Relaxed structures: amorphous Si59Al25La16 oxynitride with 27% N

A learned potential made each cell by melting and quenching, and DFT then relaxed it at 0 K.

A cell of the glass, with its volume free (Al10La6N16O44Si22), relaxed in r2SCAN+rVV10:
98
Lattice="10.8762 0 0 0 10.8762 0 0 0 10.8762" pbc="T T T"
O 10.376 0.219 0.024
Si 8.997 1.061 0.268
O 3.022 1.88 0.414
Al 7.289 9.344 0.426
La 3.307 10.067 0.368
Al 9.313 6.928 0.465
O 5.643 2.224 0.796
O 5.515 6.967 0.868
O 8.672 8.489 1.1
La 3.33 5.419 1.24
O 10.214 5.868 1.522
N 5.803 9.623 1.539
Si 4.2 2.227 1.566
O 9.152 1.482 1.84
N 3.475 8.034 1.848
Si 5.163 8.067 2.056
N 4.007 0.711 2.406
N 3.853 3.498 2.559
Si 5.56 0.042 2.656
N 1.719 10.038 2.678
La 10.155 10.201 2.683
Si 0.335 5.932 2.788
O 0.918 7.5 2.751
N 1.631 4.856 2.866
Si 2.265 8.414 2.946
O 6.594 1.17 3.166
La 8.831 3.447 3.333
Si 2.585 0.461 3.415
N 5.788 7.57 3.528
Si 2.488 3.554 3.576
N 1.737 1.949 3.698
O 6.866 4.374 3.679
O 10.214 5.642 4.052
O 5.326 10.108 4.054
O 7.846 9.435 4.156
O 2.932 8.032 4.447
Si 6.357 8.85 4.469
O 10.555 8.954 4.842
N 10.27 0.915 4.853
Al 6.41 1.579 4.866
Al 4.549 7.317 4.886
O 3.005 10.75 4.857
Si 0.698 1.948 5.103
Si 6.014 4.643 5.056
O 8.021 2.12 5.282
O 0.037 3.438 5.335
O 2.732 3.748 5.253
N 4.546 5.576 5.268
O 5.579 3.051 5.411
Al 8.993 9.198 5.466
Al 0.073 5.185 5.595
Al 4.446 10.318 5.773
O 1.661 5.996 5.89
O 7.19 5.414 5.955
N 5.425 8.635 5.968
Si 9.118 1.192 6.059
Si 3.086 5.141 6.06
La 1.441 8.773 6.153
N 5.764 0.604 6.321
O 8.192 7.924 6.276
O 1.434 1.387 6.48
O 8.615 10.56 6.545
O 9.773 5.815 6.699
Si 8.263 6.349 6.729
Al 5.419 2.215 7.142
O 3.178 10.254 7.21
Si 2.527 0.86 7.523
O 9.282 1.973 7.523
O 5.582 3.848 7.661
La 6.771 9.63 7.735
O 3.734 1.962 7.778
N 3.362 5.419 7.811
O 7.763 6.641 8.254
O 1.563 7.522 8.336
O 0.065 9.6 8.329
O 8.082 4.168 8.641
O 6.837 1.848 8.677
Si 8.332 2.588 8.692
Si 4.633 4.582 8.659
Si 2.696 6.502 8.963
N 1.993 0.963 9.146
Si 0.477 8.317 9.317
Si 7.455 5.48 9.352
N 5.713 5.616 9.525
O 3.918 7.574 9.541
Si 3.41 1.905 9.647
Al 0.598 10.786 9.616
O 3.928 3.511 9.72
O 4.658 0.69 9.763
O 10.24 7.414 9.927
O 6.387 8.484 9.904
Si 5.419 7.173 10.122
O 9 2.363 10.154
Al 6.237 1.281 10.317
O 2.132 5.797 10.261
O 1.314 9.242 10.393
N 7.629 0.145 10.697
O 8.054 5.875 10.764

A cell of the glass, with its volume free (Al9La6N17O45Si24), relaxed in r2SCAN+rVV10:
101
Lattice="10.9335 0 0 0 10.9335 0 0 0 10.9335" pbc="T T T"
N 9.666 8.914 0.107
O 1.863 9.981 0.381
O 3.911 5.569 0.49
Si 9.737 10.578 0.488
O 8.374 0.415 0.771
La 2.51 7.388 0.798
Si 7.456 1.715 1.081
O 4.247 9.954 1.1
Si 4.77 1.841 1.209
O 8.946 5.147 1.254
O 6.813 6.826 1.257
O 0.731 2.142 1.536
O 5.044 3.426 1.49
Si 2.795 10.638 1.593
Si 10.158 8.405 1.701
N 3.246 1.369 1.823
Si 3.997 4.616 1.773
N 6.108 1.077 1.916
O 0.54 7.579 1.888
O 2.501 3.999 1.992
Si 8.082 6.35 2.087
O 10.158 10.091 2.107
O 8.148 2.718 2.246
Si 2.071 2.492 2.393
O 8.868 7.742 2.46
La 6.249 9.187 2.525
Si 8.928 4.131 2.563
O 4.451 7.736 2.953
O 2.098 10.283 2.997
O 10.361 3.691 3.113
O 4.43 5.164 3.202
N 7.974 5.292 3.419
O 8.005 10.837 3.581
Si 9.58 10.601 3.728
Si 4.516 6.552 4.049
N 10.516 1.002 4.095
N 1.767 2.313 4.13
Al 1.344 0.34 4.224
La 6.741 1.831 4.261
Si 10.858 2.661 4.313
O 10.086 9.276 4.468
O 6.119 9.187 4.76
O 5.91 6.332 4.882
Si 7.365 5.592 5.007
O 3.205 6.564 5.014
O 4.782 2.621 5.45
O 7.319 4.036 5.554
Al 2.982 2.796 5.732
N 10.304 3.567 5.669
O 1.654 10.728 5.833
O 8.359 6.486 5.894
O 5.527 0.351 6.057
O 8.317 1.671 6.179
Si 6.191 9.762 6.245
N 2.131 4.299 6.339
La 9.977 7.999 6.318
Si 2.521 5.992 6.386
Al 8.649 3.42 6.539
O 7.756 10.119 6.719
Si 0.596 3.654 6.828
Si 4.963 1.669 6.867
O 10.195 10.696 6.906
Si 0.77 0.386 7.031
N 1.209 6.879 6.987
O 0.798 2 7.05
Si 8.706 0.432 7.169
N 3.416 1.921 7.388
O 3.768 6.133 7.506
N 5.571 8.885 7.548
O 6.089 1.853 8.048
O 8.443 3.745 8.237
O 0.199 4.287 8.211
Al 4.301 7.649 8.24
O 1.376 10.912 8.482
O 8.799 0.953 8.68
Si 1.3 7.173 8.669
O 10.871 8.247 8.786
O 8.179 8.448 8.78
Al 2.789 1.224 8.924
Si 6.551 8.648 8.942
La 2.98 4.363 9.221
N 2.702 8.083 9.16
O 5.352 3.999 9.327
O 3.632 10.616 9.308
Al 8.821 2.533 9.419
O 5.719 7.257 9.376
Si 5.914 2.497 9.566
Al 2.142 9.739 9.55
Al 10.61 5.029 9.696
Si 9.482 7.875 9.66
N 9.256 6.244 9.769
N 1.252 6.01 9.948
N 1.927 2.383 9.998
La 7.068 5.421 10.144
O 6.334 9.717 10.15
O 10.236 3.215 10.402
N 4.841 1.549 10.463
N 7.349 2.62 10.549
Al 4.92 10.639 10.459
O 10.71 0.657 10.666
Si 0.535 2.127 10.833

A cell of the glass, with its volume free (Al10La6N16O44Si22), relaxed in r2SCAN+rVV10:
98
Lattice="10.8642 0 0 0 10.8642 0 0 0 10.8642" pbc="T T T"
Al 7.499 5.359 0.261
La 2.552 6.264 0.446
O 3.321 10.513 0.438
O 1.56 1.48 0.484
O 9.338 5.207 0.503
O 5.711 0.933 0.74
Al 2.808 2.72 0.844
O 9.736 0.729 1.253
Si 4.425 0.255 1.506
Al 6.382 9.077 1.7
O 2.37 4.128 1.938
O 7.058 5.017 2.018
O 1.938 7.66 1.971
O 7.906 9.887 2.025
N 3.683 1.605 2.254
O 4.979 9.859 2.34
Si 8.83 0.259 2.504
La 1.046 0.468 2.663
O 6.824 7.629 2.661
O 0.384 2.839 2.891
La 9.168 3.761 2.874
O 8.111 1.575 3.157
Si 6.598 6.106 3.167
Si 1.699 3.663 3.435
Si 1.645 7.686 3.537
O 9.879 10.364 3.483
O 5.19 5.926 3.943
Si 3.999 1.737 3.96
O 0.159 7.1 3.975
O 1.636 9.254 3.997
O 2.877 6.917 4.238
O 7.745 5.909 4.338
La 8.866 8.45 4.31
O 3.766 0.172 4.494
N 2.766 2.766 4.464
N 1.347 4.699 4.721
Al 7.214 1.63 4.751
N 5.432 2.154 4.796
O 1.042 0.724 4.935
O 7.814 3.352 4.89
O 7.447 10.63 4.896
Si 4.05 6.228 5.09
O 9.718 4.814 5.3
Al 0.216 5.932 5.416
Si 1.259 10.095 5.39
Si 8.121 4.799 5.574
Si 2.423 3.88 5.752
O 3.774 4.809 5.869
N 10.717 9.448 6.034
Si 3.902 10.624 6.06
O 9.6 7.185 6.341
Si 7.041 9.952 6.322
N 7.173 8.197 6.421
O 2.544 9.81 6.409
Si 5.379 2.13 6.498
N 4.3 7.136 6.509
N 5.321 9.86 6.553
N 1.226 6.871 6.711
O 3.968 1.223 6.84
O 6.905 1.562 6.758
Si 5.522 8.198 6.938
Si 0.044 7.998 6.977
N 7.486 5.255 7.095
O 8.248 10.465 7.346
O 2.003 3.573 7.354
Al 10.068 10.292 7.52
Al 8.345 6.989 7.628
Al 2.735 7.096 7.662
O 5 3.079 7.757
O 8.84 2.978 7.947
Al 8.275 1.352 8.151
Si 8.387 4.424 8.406
N 10.607 8.768 8.479
La 5.34 5.206 8.582
O 5.42 7.892 8.562
O 9.928 0.677 8.684
Al 3.804 1.767 8.695
O 2.948 5.612 8.718
N 9.441 5.704 8.711
O 2.386 0.694 8.944
Si 2.152 4.143 8.928
O 5.048 0.616 9.12
O 7.964 7.994 9.094
O 2.42 8.119 9.11
O 7.554 0.825 9.703
O 7.322 4.26 9.695
Si 0.902 8.39 9.66
Si 6.492 7.958 9.829
N 3.242 3.239 9.918
O 0.831 4.565 9.855
Si 10.386 5.688 10.097
Si 6.124 0.213 10.199
Si 2.05 0.216 10.412
La 9.146 10.038 10.39
N 0.4 7.062 10.571
O 0.943 9.838 10.555
N 6.18 6.533 10.652
N 6.412 9.422 10.694

A cell of the glass, with its volume free (Al10La7N17O46Si23), relaxed in r2SCAN+rVV10:
103
Lattice="10.8786 0 0 0 10.8786 0 0 0 10.8786" pbc="T T T"
O 7.748 4.394 0.026
Si 4.891 7.087 0.496
Al 2.812 10.322 0.553
N 2.23 1.217 0.705
O 9.383 9.71 0.771
O 3.344 7.198 0.866
O 0.354 6.705 0.956
O 5.688 8.487 1.002
O 8.234 1.877 1.092
O 5.503 5.733 1.14
Si 5.423 10.177 1.071
Al 9.534 0.608 1.26
Al 7.069 4.991 1.545
N 6.728 0.037 1.71
La 4.056 3.568 1.829
O 6.512 3.414 2.128
Si 1.519 0.984 2.225
O 10.866 1.359 2.218
O 1.687 10.124 2.196
O 4.091 10.282 2.152
N 8.135 6.235 2.261
La 7.9 8.708 2.346
Si 6.878 1.709 2.412
Si 0.741 6.314 2.497
O 1.799 5.056 2.602
O 5.131 1.674 2.73
O 1.71 7.564 2.838
O 9.001 10.854 3.071
Si 4.116 0.61 3.421
N 2.621 1.463 3.385
Si 1.445 9.009 3.386
O 10.438 5.902 3.505
O 10.731 9.143 3.556
Si 8.78 5.877 3.756
N 7.53 1.767 4.048
Si 2.176 4.915 4.238
Si 10.085 10.497 4.215
N 3.591 3.99 4.283
O 6.639 9.562 4.28
O 8.224 4.513 4.472
Al 7.686 0.085 4.807
Al 2.399 2.562 4.835
O 5.843 6.115 4.836
O 8.664 7.216 4.777
O 2.123 9.236 4.84
O 0.274 0.657 4.867
O 1.145 3.835 4.95
N 4.58 0.258 5
Si 7.506 3.125 5.096
O 2.106 6.251 5.08
Al 4.944 4.624 5.31
N 9.104 9.911 5.442
Si 5.553 9.823 5.486
N 5.922 3.179 5.787
Si 9.358 8.292 5.801
O 0.08 7.896 5.959
Si 5.497 6.885 6.217
Al 5.333 1.499 6.325
N 4.975 8.482 6.278
Si 1.434 8.778 6.266
Si 0.806 0.824 6.435
N 2.287 1.638 6.379
O 8.5 2.862 6.415
N 6.618 0.043 6.526
O 4.422 5.717 6.775
La 1.105 5.541 7.006
O 0.969 10.156 7.032
O 8.91 8.006 7.338
O 10.664 1.603 7.379
O 6.646 6.721 7.441
O 2.237 7.946 7.37
Si 8.535 3.695 7.799
Si 2.82 2.146 7.908
O 9.79 4.721 7.982
Si 7.302 10.527 8.047
N 4.469 1.586 8.074
N 2.585 3.815 8.186
O 7.143 4.292 8.254
Si 7.666 7.621 8.307
O 8.893 10.626 8.348
La 4.067 8.789 8.513
O 6.821 9.033 8.556
Al 9.749 1.234 8.768
La 5.073 4.67 8.818
O 1.999 1.268 9.028
O 8.691 2.595 9.12
O 6.714 0.645 9.186
N 1.388 5.971 9.525
Si 5.19 1.125 9.575
Si 2.06 4.407 9.704
O 4.98 7.033 9.738
O 8.457 7.2 9.654
La 10.352 9.23 9.786
O 0.894 3.348 10.344
La 9.768 5.306 10.339
N 10.55 0.825 10.352
Si 1.141 1.673 10.366
O 5.683 2.47 10.434
O 1.917 8.999 10.477
N 4.524 10.632 10.489
Al 7.502 2.69 10.556
O 3.367 4.38 10.663
Al 1.864 7.172 10.849

A cell of the glass, with its volume free (Al9La6N17O45Si24), relaxed in r2SCAN+rVV10:
101
Lattice="10.9746 0 0 0 10.9746 0 0 0 10.9746" pbc="T T T"
N 10.853 0.952 0.13
Si 10.618 10.305 0.053
Si 9.838 2.274 0.235
Al 4.274 3.259 0.398
O 0.005 3.471 0.499
N 6.191 7.358 0.553
Al 7.886 6.822 0.76
O 5.67 2.373 0.926
Al 1.689 3.063 1.039
O 4.776 10.203 1.01
O 8.405 5.158 1.054
Si 1.331 8.088 1.111
Si 6.989 1.501 1.219
O 0.294 9.37 1.259
N 8.483 2.436 1.355
La 4.233 6.374 1.507
N 3.167 4.211 1.565
N 2.864 8.401 1.603
O 0.553 6.858 1.808
O 8.621 7.78 2.04
Si 8.462 3.977 2.216
Si 3.639 9.757 2.168
O 6.871 0.5 2.472
O 2.77 0.048 2.648
N 1.327 2.498 2.698
La 6.827 9.162 2.69
O 9.832 4.332 3.019
O 5.897 6.845 3.113
N 7.046 4.187 3.241
Al 2.868 3.515 3.276
Al 1.411 0.859 3.421
O 4.615 9.448 3.445
La 10.289 7.954 3.599
O 4.448 2.775 3.719
Al 0.279 3.613 3.777
Si 6.675 5.737 3.956
O 0.27 10.594 4.091
Si 5.802 3.47 4.262
N 1.853 4.567 4.368
O 7.914 6.523 4.716
O 0.946 7.124 4.814
La 4.454 0.33 4.903
O 2.336 1.509 4.869
O 10.581 2.48 4.89
N 5.486 4.984 4.996
O 6.311 2.328 5.297
Si 1.809 5.9 5.344
N 7.652 9.18 5.34
O 2.097 9.609 5.589
Si 0.617 10.237 5.661
O 3.367 6.762 5.805
Si 7.469 7.605 5.925
N 8.587 0.932 6.055
Si 10.102 1.714 6.196
Si 4.855 5.99 6.185
O 10.485 9.114 6.151
O 5.937 7.179 6.286
Si 2.049 1.6 6.465
Al 3.062 8.518 6.537
Si 7.805 10.407 6.541
Si 7.15 1.745 6.57
N 0.515 0.693 6.656
O 4.501 9.42 6.727
O 1.318 5.555 6.855
N 6.341 0.316 7.009
N 3.357 0.908 7.209
N 8.572 7.268 7.218
O 9.905 2.871 7.328
O 1.757 2.975 7.369
Si 9.632 8.598 7.479
O 4.62 5.23 7.579
O 7.36 2.846 7.729
Al 4.727 10.794 7.795
Si 1.417 4.458 8.021
N 8.645 9.886 7.983
O 2.314 8.458 8.116
Si 8.788 3.32 8.393
O 10.716 7.918 8.493
O 8.566 4.899 8.61
Si 8.129 6.438 8.659
O 6.548 6.638 8.854
O 0.156 4.455 8.971
O 2.583 4.949 9.071
Si 4.14 5.394 9.126
Si 1.124 8.43 9.134
La 1.981 0.985 9.297
O 4.339 0.178 9.539
N 6.128 9.273 9.605
Al 7.86 10.021 9.63
O 4.253 6.96 9.697
O 9.06 2.584 9.793
O 0.753 9.906 9.766
Si 5.791 7.618 9.928
O 8.731 6.983 10.101
O 4.851 4.472 10.229
O 1.341 7.538 10.486
Si 5.426 10.507 10.543
O 6.886 0.405 10.768
O 2.816 2.311 10.843
La 10.631 5.647 10.791
O 9.125 9.776 10.782

A cell of the glass, with its volume free (Al10La6N16O44Si22), relaxed in r2SCAN+rVV10:
98
Lattice="10.7393 0 0 0 10.7393 0 0 0 10.7393" pbc="T T T"
O 8.369 5.598 0.128
Si 1.535 8.647 0.329
O 0.329 1.45 0.389
N 8.788 8.359 0.355
N 6.207 10.353 0.448
Al 9.512 4.29 0.507
O 2.082 10.169 0.739
La 4.239 6.482 0.834
O 5.247 4.279 1.037
Si 8.038 6.848 1.046
O 6.507 7.367 1.013
O 0.322 4.692 1.26
N 0.669 7.605 1.407
La 1.697 2.693 1.699
Si 9.892 8.277 1.818
O 8.638 3.705 1.876
Al 6.935 0.184 2.012
O 6.505 2.067 1.956
O 3.859 2.219 2.05
Si 5.152 3.087 2.134
N 8.687 0.88 2.23
Al 0.811 5.987 2.366
Si 8.098 2.397 2.536
N 8.804 7.083 2.566
O 2.573 5.939 2.71
N 4.374 7.867 2.758
O 10.161 9.514 2.78
Si 9.978 0.362 3.239
N 0.678 1.221 3.289
N 6.707 9.851 3.473
O 5.498 3.784 3.588
Si 5.569 8.613 3.707
Si 3.229 7.066 3.763
O 0.211 5.752 4.015
O 7.855 2.655 4.142
Si 8.14 7.029 4.194
O 6.502 7.25 4.249
Si 1.787 1.353 4.529
O 2.466 2.8 4.462
N 2.136 8.175 4.501
O 2.944 0.163 4.587
Si 6.408 3.026 4.731
N 9.456 0.253 4.874
Al 7.953 9.975 4.899
O 3.978 6.226 5.023
O 8.736 8.336 4.98
N 8.508 5.646 5.133
Si 3.092 9.38 5.237
O 5.516 1.855 5.31
Si 10.155 5.108 5.265
N 4.771 8.916 5.251
O 10.193 3.519 5.5
La 0.259 8.633 5.706
Al 9.927 1.775 5.832
O 6.487 4.093 5.932
O 0.954 1.187 6.038
La 3.786 3.933 5.971
Al 5.121 7.215 5.977
Si 7.523 5.228 6.485
O 10.65 6.069 6.582
O 7.412 10.302 6.584
La 5.066 0.187 6.735
N 2.649 9.746 6.872
N 6.502 6.463 7.001
Al 2.008 0.655 7.38
N 8.898 1.723 7.447
O 3.321 1.812 7.384
O 2.252 4.668 7.406
O 8.383 4.448 7.689
O 4.423 7.593 7.728
O 1.489 7.678 7.807
Si 8.003 0.352 7.905
Si 0.3 6.639 8.08
O 0.179 3.238 8.167
O 4.897 3.651 8.239
Si 9.309 3.148 8.285
Si 5.85 7.055 8.447
Al 3.037 8.594 8.373
O 9.738 7.554 8.537
O 6.602 0.756 8.714
Si 1.398 4.201 8.654
O 8.816 10.034 8.838
Al 3.677 2.603 8.942
O 1.661 0.698 9.039
O 4.379 10.043 9.014
O 6.665 8.285 9.093
O 0.563 5.517 9.226
O 5.508 6.001 9.613
Si 9.59 8.813 9.572
O 2.355 3.482 9.766
La 6.444 3.835 9.764
Si 5.377 0.265 9.881
O 8.958 3.264 9.874
O 4.691 1.728 10.092
N 0.319 9.397 10.079
O 2.742 7.964 10.163
Si 1.014 0.212 10.421
Al 6.897 8.793 10.719
